Relaxed structures: amorphous Zn50Ge25W20Al5 oxide

A learned potential made each cell by melting and quenching, and DFT then relaxed it at 0 K.

A cell of the glass, with its volume free (Al2Ge9O60W7Zn18), relaxed in r2SCAN+rVV10:
96
Lattice="10.8233 0 0 0 10.8233 0 0 0 10.8233" pbc="T T T"
Ge 8.81 0.708 0.208
O 8.732 2.434 0.169
O 1.397 9.967 0.536
O 0.487 1.778 0.76
Zn 2.131 5.031 0.829
O 0.2 4.801 1.142
O 0.457 7.327 1.052
O 3.954 5.408 1.207
O 8.552 6.622 1.176
O 6.043 9.421 1.278
O 4.882 1.517 1.352
O 3.347 8.283 1.418
Al 1.605 8.538 1.518
O 9.4 10.47 1.485
W 10.052 6.242 1.922
Zn 0.399 0.077 2.124
Zn 10.745 3.102 2.117
O 6.305 3.838 2.413
W 4.8 8.783 2.371
O 7.437 1.171 2.561
Zn 5.161 5.343 2.649
W 5.937 2.106 2.668
O 2.024 3.648 2.721
Zn 8.155 10.152 2.889
O 9.462 4.529 3.045
O 5.426 7.248 3.047
O 1.036 9.158 3.046
O 0.205 1.551 3.485
O 10.063 7.183 3.494
O 4.26 9.95 3.575
O 1.666 6.311 3.675
W 2.331 4.686 4.114
O 6.868 9.467 4.09
O 5.108 1.743 4.206
Al 0.825 7.869 4.294
Ge 8.395 4.605 4.44
O 4.118 4.792 4.428
O 9.555 10.402 4.399
O 7.004 5.653 4.461
Zn 6.731 7.609 4.701
O 7.731 3.024 4.836
Zn 5.519 10.748 4.937
O 2.501 8.365 5.019
W 10.645 0.854 5.147
O 1.428 4.016 5.455
O 4.992 7.154 5.704
O 1.426 0.458 5.834
O 9.443 5.173 5.807
Zn 8.124 9.964 5.785
Zn 5.576 5.247 5.865
O 10.081 2.334 5.955
O 0.212 7.633 5.953
O 8.199 7.999 5.967
O 6.906 0.688 6.177
Ge 9.514 6.906 6.321
Ge 7.122 2.397 6.378
W 3.591 8.123 6.379
O 5.636 3.398 6.634
O 5.169 9.497 6.555
Zn 10.789 3.99 6.939
O 9.665 10.684 6.921
Zn 2.239 1.387 7.277
O 2.88 6.843 7.331
O 6.786 5.915 7.39
O 4.24 1.222 7.479
O 2.836 3.199 7.659
O 2.982 9.477 7.66
O 8.079 2.699 7.808
Ge 4.489 10.383 7.946
O 0.95 5.228 8.008
Zn 9.482 1.404 8.06
Ge 4.615 3.058 8.093
O 9.377 6.687 8.075
Zn 9.435 9.252 8.26
O 10.808 2.707 8.602
Zn 1.147 7.077 8.587
O 4.311 4.799 8.679
Ge 2.475 4.723 8.755
O 0.472 8.82 8.829
W 7.53 6.523 8.853
O 7.965 8.428 9.09
O 1.765 0.822 9.202
O 5.668 2.581 9.418
O 4.946 10.158 9.581
O 9.97 0.112 9.689
Zn 7.549 3.192 9.682
O 7.892 5.086 9.812
O 5.998 7.122 9.8
Ge 0.821 10.236 9.759
O 2.44 6.189 9.895
Ge 0.963 2.327 10
O 2.187 3.567 10.186
Zn 6.562 9.131 10.204
O 7.339 0.172 10.286
Zn 4.464 6.096 10.329
Zn 5.563 0.974 10.477

A cell of the glass, with its volume free (Al2Ge9O64W8Zn19), relaxed in r2SCAN+rVV10:
102
Lattice="11.1931 0 0 0 11.1931 0 0 0 11.1931" pbc="T T T"
O 8.038 2.631 0.045
O 3.156 0.406 0.162
O 4.242 6.744 0.228
O 0.613 2.752 0.256
O 10.637 8.045 0.276
O 7.908 9.155 0.5
O 10.478 4.963 0.788
O 5.894 0.257 0.925
Zn 10.973 1.157 0.883
O 2.869 4.088 0.946
Ge 0.969 4.245 1.142
O 1.462 6.163 1.101
O 0.143 10.471 1.084
Ge 10.903 6.611 1.195
O 2.423 8.89 1.298
Zn 9.671 9.4 1.404
W 3.978 7.954 1.55
W 4.406 3.373 1.631
O 6.259 3.606 1.634
O 9.136 1.115 1.766
W 7.873 2.437 1.974
Zn 6.894 10.061 1.99
O 5.349 8.906 2.174
O 4.071 1.814 2.314
Zn 1.368 10.051 2.496
O 10.409 7.065 2.827
O 8.838 3.561 2.887
O 1.066 4.226 2.905
O 3.604 6.953 2.938
O 8.515 9.827 3.04
O 6.931 1.434 3.143
O 4.248 4.342 3.251
O 11.167 1.666 3.406
Zn 2.471 5.426 3.437
Zn 9.58 0.285 3.496
Zn 10.665 3.456 3.838
O 2.401 11.004 3.752
O 0.003 10.353 4.028
Zn 3.853 1.075 4.087
O 6.547 5.485 4.099
Ge 10.832 6.408 4.44
Ge 1.078 0.784 4.487
O 1.406 6.781 4.544
Zn 8.605 8.906 4.719
O 5.077 10.979 4.782
O 2.375 2.015 4.967
W 5.337 4.685 4.997
O 10.383 4.875 5.014
Zn 6.812 1.326 5.119
O 5.594 2.897 5.134
O 8.802 1.163 5.175
O 4.031 8.361 5.345
O 3.744 5.624 5.446
O 10.022 7.683 5.364
O 6.819 8.776 5.539
Zn 0.192 9.232 5.542
Al 2.661 7.232 5.742
W 5.267 9.553 5.899
O 0.341 0.79 6.158
O 9.591 9.874 6.346
Ge 9.814 0.432 6.382
Zn 2.27 2.771 6.626
O 1.666 8.702 6.589
O 6.528 0.152 6.739
O 6.057 5.103 6.739
O 2.257 6.483 7.322
O 7.98 6.871 7.424
Zn 9.536 7.972 7.385
O 0.748 3.652 7.452
Zn 3.513 5.154 7.688
O 4.833 9.494 7.651
O 3.696 3.329 7.757
O 9.552 0.752 8.099
Ge 1.3 7.792 8.111
W 6.592 6.138 8.227
Ge 6.377 0.592 8.379
O 4.747 6.5 8.432
O 10.922 7.228 8.401
O 7.275 2.006 8.872
O 8.991 9.285 8.997
O 4.734 0.818 9.118
Zn 4.337 8.263 9.142
O 0.543 9.994 9.146
O 1.675 1.877 9.229
W 0.643 3.34 9.201
Ge 10.159 10.636 9.217
O 10.038 3.158 9.364
O 7.11 4.909 9.374
Zn 3.549 2.467 9.457
O 6.581 7.745 9.451
O 2.305 8 9.595
O 6.649 10.563 9.65
Al 8.85 1.937 9.767
O 1.556 4.779 9.84
Ge 7.567 9.067 10.016
Zn 6.495 3.356 10.304
O 9.644 0.511 10.51
Zn 2.497 6.273 10.622
O 4.535 9.303 10.802
W 4.722 11.091 10.833
O 4.754 2.913 10.903
Zn 1.037 9.214 10.9

A cell of the glass, with its volume free (Al2Ge10O63W7Zn19), relaxed in r2SCAN+rVV10:
101
Lattice="11.1381 0 0 0 11.1381 0 0 0 11.1381" pbc="T T T"
O 4.045 9.986 0.032
O 6.314 6.593 0.142
O 0.355 6.863 0.111
Ge 7.062 10.614 0.142
O 2.614 4.232 0.165
Ge 10.61 5.322 0.189
O 2.182 0.949 0.361
Zn 0.92 10.722 0.709
Zn 7.565 4.361 1.058
W 3.333 8.214 1.059
O 4.762 1.257 1.38
O 5.635 4.406 1.363
O 11.045 4.563 1.73
O 2.005 9.348 1.752
O 2.872 6.685 1.884
O 4.907 8.326 1.902
O 6.883 10.611 1.851
O 10.877 0.321 2.045
Zn 2.109 4.359 1.971
Zn 5.685 6.434 2.069
O 7.343 7.313 2.815
O 7.94 4.587 2.903
Zn 5.425 0.285 2.975
O 3.195 3.173 3.106
Zn 5.123 3.862 3.12
Zn 7.341 9.165 3.057
O 10.024 6.563 3.416
Ge 11.015 5.122 3.491
O 9.227 9.701 3.532
O 3.489 0.273 3.623
Ge 8.331 6.109 3.628
Zn 2.499 9.805 3.569
O 1.579 5.262 3.679
W 10.405 10.985 3.685
O 4.89 5.755 3.813
Zn 3.049 6.423 3.914
O 5.337 2.163 4.201
Ge 3.518 1.919 4.268
O 6.193 10.149 4.335
O 10.448 3.85 4.452
O 0.792 10.435 4.528
O 9.734 1.229 4.584
O 2.996 8.259 4.577
O 7.892 6.165 5.333
Zn 5.833 6.371 5.374
Al 9.669 2.775 5.521
O 2.752 1.88 5.844
Zn 6.471 2.234 5.768
O 8.039 3.335 5.799
O 5.43 8.24 5.908
Zn 1.845 0.156 5.973
O 7.46 0.556 6.131
O 0.054 6.369 6.11
O 8.221 9.037 6.149
W 6.819 10.018 6.101
O 3.504 10.247 6.298
W 3.65 8.472 6.368
O 2.788 6.716 6.549
Al 7.769 4.897 6.571
O 6.031 5.064 6.771
O 10.497 2.61 7.03
O 1.673 8.774 7.262
O 5.309 2.168 7.377
W 1.008 6.988 7.387
O 0.922 0.346 7.621
O 6.082 10.2 7.809
Zn 3.48 1.661 7.894
Zn 5.17 3.998 8.054
O 8.668 4.717 8.088
Ge 0.354 1.894 8.196
O 4.172 8.205 8.188
Zn 6.357 0.962 8.44
O 1.835 2.827 8.577
O 10.802 7.661 8.552
O 1.574 5.816 8.681
O 8.105 1.926 8.783
O 7.505 7.031 8.792
Zn 1.805 10.147 8.759
O 3.443 0.023 9.02
Zn 3.769 6.559 8.992
O 3.733 4.707 9.118
Ge 7.948 3.722 9.274
Zn 4.877 9.648 9.31
O 6.337 4.08 9.709
Ge 1.924 4.28 9.673
O 10.8 1.41 9.765
O 4.168 2.249 10.002
O 0.127 4.252 10.11
Ge 9.138 1.527 10.203
Ge 10.874 8.16 10.239
O 5.992 0.431 10.288
O 0.712 9.601 10.292
W 7.697 7.344 10.455
O 3.253 7.554 10.55
O 6.787 9.051 10.499
O 9.256 8.405 10.849
O 8.705 3.154 10.888
Zn 4.624 3.97 10.936
O 8.721 0.074 11.02
W 3.897 0.768 11.033
O 8.851 5.736 11.106

A cell of the glass, with its volume free (Al2Ge9O64W8Zn19), relaxed in r2SCAN+rVV10:
102
Lattice="11.2717 0 0 0 11.2717 0 0 0 11.2717" pbc="T T T"
O 2.532 0.099 0.052
O 8.867 2.082 0.261
Ge 4.899 9.423 0.321
O 10.997 4.637 0.529
O 4.194 3.074 0.727
Ge 1.334 5.183 0.841
O 5.206 11.101 0.834
O 11.171 11.217 0.933
Zn 3.904 1.23 0.966
O 8.562 5.066 0.971
O 1.377 6.914 1.218
O 8.221 10.539 1.244
Ge 1.522 11.234 1.494
Zn 9.455 0.779 1.593
Zn 9.614 3.594 1.646
O 7.794 7.69 1.612
O 10.311 8.754 1.807
O 4.78 8.729 1.921
O 1.962 4.222 2.129
O 4.437 5.84 2.142
W 8.614 9.108 2.254
O 2.292 1.242 2.416
O 1.951 9.701 2.376
Zn 3.931 4.072 2.525
Zn 0.627 8.024 2.605
Zn 5.975 11.092 2.636
O 10.481 2.31 2.664
Zn 7.738 6.028 2.768
O 7.282 1.344 2.924
Ge 4.833 7.285 2.945
Zn 1.091 2.716 2.954
O 6.936 9.663 3.405
O 9.744 11.236 3.537
O 5.028 2.693 3.558
O 7.236 4.294 3.581
Ge 3.086 9.725 3.816
O 4.238 11.045 3.778
O 9.396 6.107 3.901
O 6.318 7.138 3.855
O 3.523 8.01 4.004
W 6.801 2.626 4.081
O 8.976 8.821 4.129
O 2.715 3.352 4.388
O 0.269 7.983 4.441
W 10.117 1.33 4.603
Zn 3.739 1.559 4.56
O 0.247 4.686 4.595
O 8.949 2.772 4.686
O 0.581 1.613 4.797
Ge 9.793 7.464 4.953
Zn 9.549 4.605 5.123
W 6.979 8.813 5.147
O 2.056 9.884 5.253
W 1.79 4.496 5.43
O 2.676 6.018 5.506
O 6.722 1.938 5.739
O 5.327 8.713 5.82
O 8.024 7.486 5.876
O 7.48 10.295 5.973
Al 0.776 8.619 6.052
Zn 3.735 7.602 6.173
O 9.7 0.721 6.29
O 3.501 1.516 6.419
O 10.523 7.665 6.571
Zn 2.524 11.192 6.644
O 1.402 3.745 7.013
O 6.593 4.533 7.043
O 9.431 4.971 6.956
Zn 7.708 0.649 7.058
O 3.868 3.993 7.198
O 2.056 7.952 7.215
O 0.471 9.911 7.344
Al 2.642 2.555 7.597
O 4.744 6.659 7.589
Zn 10.995 0.441 7.686
Zn 8.271 3.785 7.787
Zn 9.269 6.702 7.756
W 5.141 4.986 7.919
O 1.428 1.253 7.965
Ge 1.751 9.206 8.443
O 3.038 10.378 8.399
O 8.153 2.01 8.478
O 7.722 7.697 8.487
O 7.444 10.604 8.617
O 3.154 2.533 9.373
O 10.318 0.523 9.508
Zn 2.345 0.619 9.538
W 7.686 9.121 9.529
O 10.115 3.502 9.636
O 7.814 4.793 9.601
O 5.011 4.614 9.725
Ge 9.292 1.903 9.844
O 9.968 6.435 9.756
O 0.964 8.936 9.985
O 9.266 9.161 10.297
Ge 3.641 3.786 10.51
W 9.318 4.988 10.51
O 3.714 8.748 10.565
Zn 10.824 10.196 10.589
O 2.419 5.042 10.701
O 6.392 8.918 10.792
Zn 2.186 8.015 11.236

A cell of the glass, with its volume free (Al2Ge10O63W7Zn19), relaxed in r2SCAN+rVV10:
101
Lattice="10.973 0 0 0 10.973 0 0 0 10.973" pbc="T T T"
Zn 7.412 6.977 0.015
O 2.264 4.099 0.124
Zn 1.253 7.207 0.187
O 0.522 8.986 0.178
O 5.523 7.905 0.295
Ge 3.703 5.109 0.356
O 3.197 6.82 0.396
Zn 8.778 4.663 0.688
Ge 0.801 4.367 1.055
O 7.188 5.535 1.155
O 8.35 8.718 1.173
Zn 0.748 1.24 1.435
O 5.563 1.382 1.521
O 3.077 9.269 1.499
O 2.688 1.693 1.672
O 4.512 4.361 1.697
O 0.762 5.976 1.697
W 4.504 8.22 1.746
Zn 1.14 9.306 2.142
O 0.494 3.175 2.359
W 4.118 1.627 2.658
O 8.762 3.946 2.666
O 5.623 9.199 2.729
O 0.286 10.904 2.697
O 4.304 6.805 2.852
W 8.634 8.511 2.901
Zn 7.307 5.231 3.022
O 10.265 7.914 2.976
Ge 4.204 4.991 3.319
Ge 10.198 3.622 3.573
Zn 0.92 6.356 3.641
O 3.884 0.227 3.689
O 7.644 7.179 3.728
O 4.151 3.042 3.781
O 2.543 5.142 3.828
O 1.655 8.188 3.77
O 8.578 10.072 3.783
Zn 10.239 0.192 4.226
O 5.754 5.128 4.189
Zn 5.037 9.768 4.546
O 10.219 2.213 4.617
O 10.643 5.013 4.556
O 6.21 0.26 5.206
Zn 2.381 4.06 5.371
Ge 1.898 8.827 5.357
O 6.373 8.67 5.544
O 1.534 10.601 5.503
O 2.105 2.273 5.635
O 6.198 2.916 5.556
O 7.811 5.427 5.633
Ge 7.36 7.217 5.644
O 3.602 8.838 5.685
Zn 7.744 10.148 5.808
O 9.456 0.234 6.134
O 8.891 8.142 6.057
O 4.205 4.682 6.202
W 5.954 4.655 6.185
Zn 9.662 4.955 6.324
Ge 5.708 1.409 6.364
Al 10.004 1.902 6.352
O 1.448 5.436 6.418
O 0.778 8.065 6.461
W 2.143 0.84 6.755
O 4.044 1.04 6.846
O 6.016 6.543 6.759
O 8.928 3.17 6.918
Zn 4.652 7.922 6.961
Ge 10.192 7.949 7.268
O 0.472 1.574 7.371
O 6.684 1.616 7.815
O 9.881 6.298 7.754
O 7.464 10.168 7.798
O 6.328 4.064 7.913
W 1.924 5.311 8.118
O 3.206 6.643 8.146
Zn 9.27 10.751 8.124
O 2.88 3.812 8.295
O 2.097 10.794 8.267
O 0.257 4.167 8.436
O 10.287 9.155 8.566
W 7.916 2.826 8.658
O 5.061 8.741 8.669
O 9.216 1.57 8.923
Zn 4.662 3.508 9.025
Ge 6.608 9.447 9.129
O 8.617 4.377 9.242
Zn 0.257 2.462 9.327
Al 10.22 5.397 9.395
O 0.952 6.242 9.493
Zn 4.437 7.17 9.642
O 7.753 8.217 9.598
O 4.425 1.859 9.891
Zn 1.101 10.348 9.862
O 4.797 5.191 9.987
O 7.085 2.491 10.316
Zn 9.664 8.393 10.432
O 6.398 10.634 10.446
O 0.591 1.085 10.543
O 9.516 6.471 10.643
Ge 5.804 1.275 10.703
O 10.468 4.029 10.911

A cell of the glass, with its volume free (Al2Ge9O64W8Zn19), relaxed in r2SCAN+rVV10:
102
Lattice="10.8711 0 0 0 10.8711 0 0 0 10.8711" pbc="T T T"
Zn 5.13 8.258 0.043
O 7.813 1.996 0.228
Zn 0.776 0.537 0.369
Zn 7.433 6.084 0.373
O 2.081 2.077 0.803
O 4.979 2.14 1.032
O 4.679 9.828 1.023
O 9.882 8.215 1.107
O 1.643 9.761 1.111
W 9.822 4.114 1.166
O 4.741 6.722 1.246
O 7.602 10.543 1.229
Zn 7.997 8.662 1.505
Zn 5.771 0.422 1.579
Zn 5.299 4.085 1.555
O 1.803 6.843 1.605
O 8.178 4.904 1.758
O 3.373 4.492 1.946
O 0.455 4.643 1.874
Ge 3.177 9.731 1.923
Zn 8.259 1.47 2.166
Zn 0.626 8.341 2.184
O 10.173 0.435 2.268
W 3.345 6.324 2.277
Zn 1.943 3.213 2.414
O 9.478 2.908 2.568
O 7.523 7.313 2.853
O 3.433 8.302 2.918
O 3.326 0.151 3.095
O 6.571 1.281 3.243
O 6.043 3.932 3.38
Zn 7.596 5.284 3.563
O 0.042 7.256 3.735
O 8.673 9.549 3.825
O 0.826 9.701 3.908
W 10.172 10.587 3.892
O 3.721 2.591 4.125
O 3.793 6.147 4.067
O 1.213 3.109 4.235
W 5.481 2.405 4.273
Ge 7.688 8.03 4.422
Zn 10.016 3.051 4.54
O 9.503 4.991 4.54
Zn 4.584 7.967 4.557
Ge 3.28 10.67 4.83
O 6.286 8.994 4.864
O 10.032 1.117 4.978
O 6.87 6.298 5.109
O 4.902 0.522 5.175
W 10.583 6.305 5.167
O 1.971 0.795 5.409
O 1.283 5.551 5.415
O 9.035 7.627 5.5
O 3.4 9.139 5.603
W 2.101 2.629 5.822
O 5.955 2.807 5.917
Zn 3.181 5.855 5.929
Al 6.009 10.304 6.043
O 8.56 3.11 6.056
O 7.446 0.421 6.261
O 3.267 3.959 6.398
O 4.726 7.162 6.456
O 0.698 2.794 6.832
Ge 6.296 6.39 6.781
O 9.843 9.621 6.999
O 10.517 6.711 7.109
W 7.964 1.894 7.178
O 3.288 1.682 7.321
Ge 9.285 8.011 7.37
O 2.515 6.903 7.549
O 5.395 9.633 7.488
Zn 4.75 3.208 7.638
O 7.469 7.505 7.578
Al 3.984 8.502 7.597
O 5.81 5.061 7.796
O 2.663 9.585 8.141
O 9.416 1.625 8.188
O 6.726 2.539 8.318
Ge 2.735 0.397 8.448
Zn 10.383 10.603 8.492
O 0.852 4.583 8.701
Zn 0.185 2.708 8.847
W 1.713 6.098 8.95
Zn 6.687 8.875 8.895
O 1.106 0.905 9.018
O 4.786 7.694 9.109
O 7.387 10.672 9.15
O 9.298 8.235 9.171
Zn 4.965 5.716 9.489
O 4.269 3.258 9.581
O 3.692 0.566 9.927
O 3.042 5.654 9.997
O 0.826 7.327 9.957
Zn 6.4 2.968 10.18
O 9.96 0.001 10.409
Ge 8.245 0.345 10.527
Ge 9.997 7.355 10.481
Ge 3.612 2.113 10.744
O 10.295 3.075 10.666
O 9.481 5.678 10.673
O 6.093 4.779 10.805
O 7.069 7.899 10.796
